Relaxed structures: AuSnSb

Biaxial strain was applied to AuSnSb in the (001) plane. Positive strain is tensile. Indices refer to the conventional cell of the ordered crystal (P213). The atoms and the rest of the lattice relaxed, so that the only stress is the imposed one.

AuSnSb (P213), +1% biaxial strain in the (001) plane, relaxed in r2SCAN (VASP):
{"group": "P2_12_12_1", "cell": {"a": 6.644, "b": 6.755, "c": 6.755}, "sites": [["Au", "4a", 0.0009, 0.499, 0.5], ["Sb", "4a", 0.1256, 0.8711, 0.3725], ["Sn", "4a", 0.1178, 0.6223, 0.8779]]}

AuSnSb (P213), +1% biaxial strain in the (001) plane, relaxed in PBEsol (VASP):
{"group": "P2_12_12_1", "cell": {"a": 6.583, "b": 6.7, "c": 6.7}, "sites": [["Au", "4a", 0.0004, 0.4995, 0.4997], ["Sb", "4a", 0.126, 0.87, 0.3714], ["Sn", "4a", 0.1191, 0.6241, 0.8762]]}

AuSnSb (P213), +2% biaxial strain in the (001) plane, relaxed in r2SCAN (VASP):
{"group": "P2_12_12_1", "cell": {"a": 6.596, "b": 6.822, "c": 6.822}, "sites": [["Au", "4a", 0.0009, 0.4989, 0.5003], ["Sb", "4a", 0.1232, 0.8693, 0.3715], ["Sn", "4a", 0.1146, 0.6236, 0.8776]]}

AuSnSb (P213), +2% biaxial strain in the (001) plane, relaxed in PBEsol (VASP):
{"group": "P2_12_12_1", "cell": {"a": 6.525, "b": 6.766, "c": 6.766}, "sites": [["Au", "4a", 0.0006, 0.4994, 0.4997], ["Sb", "4a", 0.123, 0.8682, 0.3703], ["Sn", "4a", 0.1153, 0.6259, 0.8753]]}

AuSnSb (P213), +3% biaxial strain in the (001) plane, relaxed in r2SCAN (VASP):
{"group": "P2_12_12_1", "cell": {"a": 6.535, "b": 6.888, "c": 6.888}, "sites": [["Au", "4a", 0.0015, 0.499, 0.5002], ["Sb", "4a", 0.1204, 0.8676, 0.3705], ["Sn", "4a", 0.11, 0.6257, 0.8767]]}

AuSnSb (P213), +3% biaxial strain in the (001) plane, relaxed in PBEsol (VASP):
{"group": "P2_12_12_1", "cell": {"a": 6.438, "b": 6.832, "c": 6.832}, "sites": [["Au", "4a", 0.0007, 0.4992, 0.5], ["Sb", "4a", 0.1184, 0.8656, 0.3685], ["Sn", "4a", 0.1096, 0.6283, 0.8738]]}

AuSnSb (P213), +3% biaxial strain in the (001) plane, other dimensions held, relaxed in r2SCAN (VASP):
{"group": "P2_12_12_1", "cell": {"a": 6.688, "b": 6.888, "c": 6.888}, "sites": [["Au", "4a", 0.0008, 0.4994, 0.5003], ["Sb", "4a", 0.1239, 0.87, 0.3718], ["Sn", "4a", 0.1151, 0.623, 0.8787]]}

AuSnSb (P213), +3% biaxial strain in the (001) plane, other dimensions held, relaxed in PBEsol (VASP):
{"group": "P2_12_12_1", "cell": {"a": 6.633, "b": 6.832, "c": 6.832}, "sites": [["Au", "4a", 0.0002, 0.5001, 0.4997], ["Sb", "4a", 0.1242, 0.8692, 0.3707], ["Sn", "4a", 0.1166, 0.6251, 0.8766]]}
